Relaxed structures: P63/mmc Ti2AlC(0001) on P-62m CaAgP(10-10)

7 cells of Ti2AlC(0001) on 2 of CaAgP(10-10), with [5-4-10] along [1-213]; the film is strained by +3.4% and +0.2% in the plane and −0.8% along its normal. The learned potential PET-MAD placed the film on the substrate, for up to three pairs of terminations. DFT then relaxed up to 6 Å on each side of the interface, with the rest of the substrate held and the rest of the film rigid, and the same atoms of each slab alone.

The interface (24 Ag, 14 Al, 14 C, 24 Ca, 24 P and 28 Ti atoms), relaxed in r2SCAN+rVV10:
128
Lattice="4.1728 7.004 0 -4.1728 7.004 0 0 0 50.4" pbc="T T F"
P 0.003 0.016 7.313
Ca -0.001 2.828 7.322
P 0.003 7.02 7.313
Ca -0.001 9.832 7.322
Ag -2.085 5.462 7.462
Ag 2.088 5.462 7.462
Ag -2.09 7.916 8.789
Ag 2.083 7.916 8.789
P -2.086 10.497 9.193
P 2.086 10.497 9.193
Ca -0.001 5.591 9.797
Ca 0 12.595 9.797
Ca -0.001 2.028 10.823
Ca -0.001 9.032 10.823
P -2.087 7.003 11.334
P 2.086 7.003 11.334
Ag -2.086 4.381 11.803
Ag 2.086 4.381 11.803
P 0 3.502 13.326
Ca 0 6.391 13.326
Ag -2.086 8.747 13.326
Ag 2.086 8.747 13.326
P 0 10.506 13.326
Ca 0 13.395 13.326
Ag -2.086 4.381 14.849
Ag 2.086 4.381 14.849
P -2.086 7.004 15.348
P 2.086 7.004 15.348
Ca 0 2.057 15.828
Ca 0 9.061 15.828
Ca 0 5.559 16.889
Ca 0 12.563 16.889
P -2.086 3.502 17.37
P 2.086 3.502 17.37
Ag -2.086 7.883 17.869
Ag 2.086 7.883 17.869
P 0 0 19.392
Ca 0 2.889 19.392
Ag -2.086 5.245 19.392
Ag 2.086 5.245 19.392
P 0 7.004 19.392
Ca 0 9.893 19.392
Ag -2.086 7.883 20.915
Ag 2.086 7.883 20.915
P -2.086 3.502 21.413
P 2.086 3.502 21.413
Ca 0 5.559 21.894
Ca 0 12.563 21.894
Ca 0 2.057 22.955
Ca 0 9.061 22.955
P -2.086 7.004 23.435
P 2.086 7.004 23.435
Ag -2.086 4.381 23.934
Ag 2.086 4.381 23.934
Ca -0.001 6.389 25.433
Ca 0.007 13.399 25.426
P -0.005 3.474 25.532
Ag -2.076 8.752 25.459
Ag 2.087 8.754 25.471
P 0.009 10.484 25.514
Ag 2.092 4.388 26.886
Ag -2.086 4.336 26.994
P -2.079 6.95 27.318
P 2.088 7.006 27.378
Ca 0.088 2.027 28.116
Ca -0.029 9.024 28.145
Ca -0.075 12.505 28.927
Ca 0.075 5.487 28.972
Ag -2.043 7.407 29.76
Ag 2.235 7.718 29.794
P 1.94 10.687 29.849
P -2.011 10.398 29.885
Ti 0.003 10.587 31.792
Ti -1.218 2.57 31.865
Ti 1.253 4.609 31.918
Ti -1.778 5.58 31.862
Ti 3.58 6.655 31.95
Ti 0.565 7.534 31.929
Ti -2.36 8.639 31.959
C 0.015 1.273 33.024
C -0.583 4.25 32.972
C 1.188 9.256 32.971
C 0.609 12.258 32.958
C 1.799 6.272 33.053
C -1.196 7.258 33.054
C -1.771 10.292 33.064
Ti -0.568 8.944 34.149
Ti 1.788 10.929 34.116
Ti 0.589 2.939 34.162
Ti -0.001 5.913 34.163
Ti -2.965 6.912 34.158
Ti 2.383 7.95 34.169
Ti -1.155 11.941 34.154
Al -1.151 2.606 36.416
Al 1.234 4.607 36.416
Al -1.747 5.608 36.416
Al 3.618 6.608 36.416
Al 0.638 7.609 36.416
Al -2.343 8.609 36.416
Al 0.042 10.61 36.416
Ti 0.629 2.932 38.644
Ti 0.033 5.934 38.644
Ti -2.948 6.934 38.644
Ti 2.417 7.935 38.644
Ti -0.563 8.935 38.644
Ti 1.821 10.937 38.644
Ti -1.159 11.937 38.644
C 0.034 1.264 39.778
C -0.563 4.266 39.778
C 1.822 6.267 39.778
C -1.159 7.267 39.778
C 1.226 9.268 39.778
C -1.755 10.269 39.778
C 0.63 12.27 39.778
Ti -1.161 2.596 40.926
Ti 1.224 4.597 40.926
Ti -1.757 5.597 40.926
Ti 3.608 6.598 40.926
Ti 0.627 7.598 40.926
Ti -2.353 8.599 40.926
Ti 0.031 10.6 40.926
Al 0.622 2.918 43.142
Al 0.026 5.92 43.142
Al -2.955 6.92 43.142
Al 2.41 7.921 43.142
Al -0.57 8.921 43.142
Al 1.814 10.923 43.142
Al -1.166 11.923 43.142

The strained slab of P63/mmc Ti2AlC(0001) alone (14 Al, 14 C and 28 Ti atoms), relaxed in r2SCAN+rVV10:
56
Lattice="4.1728 7.004 0 -4.1728 7.004 0 0 0 25.6" pbc="T T F"
Ti -1.192 2.597 7.178
Ti 1.193 4.598 7.178
Ti -1.788 5.599 7.179
Ti 3.577 6.599 7.178
Ti 0.596 7.6 7.179
Ti -2.384 8.601 7.178
Ti 0 10.602 7.178
C 0.006 1.266 8.265
C -0.59 4.268 8.265
C 1.794 6.269 8.265
C -1.187 7.269 8.265
C 1.198 9.271 8.265
C -1.783 10.271 8.265
C 0.602 12.272 8.265
Ti 0.604 2.933 9.432
Ti 0.007 5.935 9.431
Ti -2.973 6.935 9.431
Ti 2.392 7.936 9.431
Ti -0.589 8.937 9.431
Ti 1.796 10.938 9.431
Ti -1.185 11.938 9.431
Al -1.161 2.611 11.681
Al 1.223 4.612 11.681
Al -1.757 5.612 11.681
Al 3.608 6.613 11.681
Al 0.627 7.613 11.681
Al -2.353 8.614 11.681
Al 0.031 10.615 11.681
Ti 0.618 2.937 13.91
Ti 0.022 5.938 13.91
Ti -2.958 6.939 13.91
Ti 2.407 7.94 13.91
Ti -0.574 8.94 13.91
Ti 1.811 10.941 13.91
Ti -1.17 11.942 13.91
C 0.023 1.269 15.044
C -0.573 4.27 15.044
C 1.811 6.271 15.044
C -1.169 7.272 15.044
C 1.215 9.273 15.044
C -1.765 10.274 15.044
C 0.619 12.275 15.044
Ti -1.171 2.6 16.192
Ti 1.213 4.601 16.192
Ti -1.767 5.602 16.192
Ti 3.598 6.603 16.192
Ti 0.617 7.603 16.192
Ti -2.364 8.604 16.192
Ti 0.021 10.605 16.192
Al 0.612 2.923 18.408
Al 0.015 5.924 18.408
Al -2.965 6.925 18.408
Al 2.4 7.926 18.408
Al -0.581 8.926 18.408
Al 1.804 10.927 18.408
Al -1.177 11.928 18.408

The interface (24 Ag, 14 Al, 14 C, 24 Ca, 24 P and 28 Ti atoms), relaxed in r2SCAN+rVV10:
128
Lattice="4.1728 7.004 0 -4.1728 7.004 0 0 0 50.4" pbc="T T F"
Ag -2.088 8.211 7.205
Ag 2.085 8.211 7.205
P -2.086 3.642 7.471
P 2.087 3.642 7.471
Ca 0.001 5.488 7.73
Ca 0.001 12.492 7.73
Ca -0.002 2.212 9.014
Ca -0.002 9.216 9.014
P -2.087 6.979 9.415
P 2.086 6.979 9.415
Ag -2.091 4.417 9.962
Ag 2.081 4.417 9.962
Ca -0.001 6.405 11.431
Ca -0.001 13.409 11.431
P 0.002 3.528 11.528
Ag -2.086 8.757 11.462
Ag 2.087 8.757 11.462
P 0.002 10.532 11.528
Ag -2.086 4.381 12.974
Ag 2.086 4.381 12.974
P -2.086 7.004 13.473
P 2.086 7.004 13.473
Ca 0 2.057 13.953
Ca 0 9.061 13.953
Ca 0 5.559 15.014
Ca 0 12.563 15.014
P -2.086 3.502 15.494
P 2.086 3.502 15.494
Ag -2.086 7.883 15.993
Ag 2.086 7.883 15.993
P 0 0 17.516
Ca 0 2.889 17.516
Ag -2.086 5.245 17.516
Ag 2.086 5.245 17.516
P 0 7.004 17.516
Ca 0 9.893 17.516
Ag -2.086 7.883 19.039
Ag 2.086 7.883 19.039
P -2.086 3.502 19.538
P 2.086 3.502 19.538
Ca 0 5.559 20.019
Ca 0 12.563 20.019
Ca 0 2.057 21.08
Ca 0 9.061 21.08
P -2.086 7.004 21.56
P 2.086 7.004 21.56
Ag -2.086 4.381 22.059
Ag 2.086 4.381 22.059
P 0 3.502 23.582
Ca 0 6.391 23.582
Ag -2.086 8.747 23.582
Ag 2.086 8.747 23.582
P 0 10.506 23.582
Ca 0 13.395 23.582
Ag -2.084 4.405 25.093
Ag 2.09 4.426 25.078
P -2.083 6.998 25.639
P 2.084 7.005 25.629
Ca 0.005 2.049 26.014
Ca -0.005 9.06 26.05
Ca 0.002 5.556 27.202
Ca 0.012 12.611 27.183
P -2.044 3.439 27.531
P 2.068 3.529 27.521
Ag -1.991 7.717 28.237
Ag 1.95 7.807 28.264
Ca 0.109 2.598 29.368
Ca -0.054 10.1 29.383
Ag -1.849 4.875 29.732
Ag 1.91 5.233 29.697
P -0.072 7.299 29.949
P 0.146 13.565 29.948
Ti -0.371 5.757 31.975
Ti 2.547 6.798 31.964
Ti -2.859 7.824 31.963
Ti 0.716 11.828 32.018
Ti -1.059 2.86 32.105
Ti 1.921 3.768 32.093
Ti 0.144 8.772 32.07
C -0.446 1.136 33.12
C -2.229 6.146 33.078
C 0.757 7.123 33.149
C -1.049 12.148 33.148
C 0.155 4.123 33.195
C -1.629 9.114 33.162
C 1.334 10.149 33.167
Ti 0.749 2.436 34.306
Ti -1.644 4.499 34.29
Ti 1.353 5.479 34.297
Ti -1.047 7.437 34.271
Ti 1.949 8.459 34.282
Ti -0.444 10.473 34.301
Ti 0.155 13.484 34.266
Al -1.01 2.788 36.548
Al 1.971 3.788 36.548
Al -0.414 5.789 36.548
Al 2.567 6.79 36.548
Al -2.798 7.79 36.548
Al 0.182 8.791 36.548
Al 0.778 11.793 36.548
Ti 0.769 2.461 38.776
Ti -1.615 4.463 38.776
Ti 1.366 5.463 38.776
Ti -1.019 7.464 38.776
Ti 1.962 8.465 38.776
Ti -0.423 10.466 38.776
Ti 0.173 13.468 38.776
C -0.422 1.128 39.911
C 0.174 4.13 39.911
C -2.21 6.131 39.911
C 0.77 7.131 39.911
C -1.614 9.132 39.911
C 1.367 10.133 39.911
C -1.018 12.134 39.911
Ti -1.02 2.798 41.058
Ti 1.96 3.798 41.058
Ti -0.424 5.799 41.058
Ti 2.557 6.8 41.058
Ti -2.808 7.801 41.058
Ti 0.172 8.801 41.058
Ti 0.768 11.803 41.058
Al 0.763 2.475 43.274
Al -1.622 4.476 43.274
Al 1.359 5.477 43.274
Al -1.026 7.478 43.274
Al 1.955 8.479 43.274
Al -0.43 10.48 43.274
Al 0.166 13.482 43.274

The interface (24 Ag, 14 Al, 14 C, 24 Ca, 24 P and 28 Ti atoms), relaxed in r2SCAN+rVV10:
128
Lattice="4.1728 7.004 0 -4.1728 7.004 0 0 0 50.4" pbc="T T F"
Ca -0.002 1.841 7.008
Ca -0.002 8.845 7.008
P -2.089 7.099 7.461
P 2.083 7.099 7.461
Ag -2.091 4.626 8.096
Ag 2.081 4.626 8.096
P 0 3.505 9.387
Ca -0.003 6.436 9.416
P 0 10.509 9.387
Ca -0.003 13.44 9.416
Ag -2.088 8.783 9.484
Ag 2.085 8.783 9.484
Ag -2.087 4.391 10.999
Ag 2.085 4.391 10.999
P -2.088 7.015 11.502
P 2.085 7.015 11.502
Ca 0 2.057 11.949
Ca 0 9.061 11.949
Ca 0 5.559 13.011
Ca 0 12.563 13.011
P -2.086 3.502 13.491
P 2.086 3.502 13.491
Ag -2.086 7.883 13.99
Ag 2.086 7.883 13.99
P 0 0 15.513
Ca 0 2.889 15.513
Ag -2.086 5.245 15.513
Ag 2.086 5.245 15.513
P 0 7.004 15.513
Ca 0 9.893 15.513
Ag -2.086 7.883 17.036
Ag 2.086 7.883 17.036
P -2.086 3.502 17.535
P 2.086 3.502 17.535
Ca 0 5.559 18.015
Ca 0 12.563 18.015
Ca 0 2.057 19.076
Ca 0 9.061 19.076
P -2.086 7.004 19.556
P 2.086 7.004 19.556
Ag -2.086 4.381 20.055
Ag 2.086 4.381 20.055
P 0 3.502 21.578
Ca 0 6.391 21.578
Ag -2.086 8.747 21.578
Ag 2.086 8.747 21.578
P 0 10.506 21.578
Ca 0 13.395 21.578
Ag -2.086 4.381 23.101
Ag 2.086 4.381 23.101
P -2.086 7.004 23.6
P 2.086 7.004 23.6
Ca 0 2.057 24.081
Ca 0 9.061 24.081
Ca -0.031 5.51 25.026
Ca 0.048 12.544 25.121
P -2.094 3.522 25.717
P -2.059 10.472 25.668
Ag 2.109 8.008 26.05
Ag -2.119 7.913 26.08
Ag 2.105 5.45 27.234
P 0 7.062 27.28
P -0.017 0.166 27.527
Ag -2.056 5.364 27.625
Ca 0.052 2.974 27.777
Ca 0.02 9.721 27.901
Ca 0.276 5.94 29.683
Ca -0.2 12.481 29.669
Ag -2.513 7.773 29.888
Ag 2.852 8.188 29.981
P -1.982 3.986 30.127
P 1.95 3.489 30.189
Ti -0.572 3.015 32.118
Ti -1.272 5.977 32.233
Ti -1.78 8.976 32.223
Ti 0.607 10.974 32.232
Ti 1.84 4.983 32.261
Ti 4.157 6.995 32.284
Ti 1.225 7.926 32.258
C 0.611 1.657 33.316
C 0.005 4.646 33.299
C -0.587 7.632 33.341
C 1.807 9.64 33.302
C -2.991 5.629 33.359
C 2.389 6.657 33.404
C -1.189 10.639 33.375
Ti 1.187 3.309 34.477
Ti -1.764 4.292 34.468
Ti 0.582 6.301 34.492
Ti -2.371 7.313 34.487
Ti 3 8.351 34.483
Ti 0.017 9.302 34.47
Ti -0.584 12.309 34.512
Al -0.559 2.987 36.745
Al 1.825 4.988 36.745
Al -1.155 5.989 36.745
Al -4.136 6.989 36.745
Al 1.229 7.99 36.745
Al -1.752 8.99 36.745
Al 0.633 10.992 36.745
Ti 1.22 3.313 38.973
Ti -1.761 4.314 38.973
Ti 0.624 6.315 38.973
Ti -2.357 7.315 38.973
Ti 3.008 8.316 38.973
Ti 0.028 9.316 38.973
Ti -0.568 12.318 38.973
C 0.625 1.645 40.108
C 0.029 4.647 40.108
C -2.952 5.647 40.108
C 2.413 6.648 40.108
C -0.567 7.648 40.108
C 1.817 9.649 40.108
C -1.163 10.65 40.108
Ti -0.57 2.977 41.255
Ti 1.815 4.978 41.255
Ti -1.166 5.979 41.255
Ti -4.146 6.979 41.255
Ti 1.219 7.98 41.255
Ti -1.762 8.98 41.255
Ti 0.623 10.981 41.255
Al 1.213 3.299 43.471
Al -1.767 4.3 43.471
Al 0.617 6.301 43.471
Al -2.364 7.301 43.471
Al 3.002 8.302 43.471
Al 0.021 9.303 43.471
Al -0.575 12.304 43.471
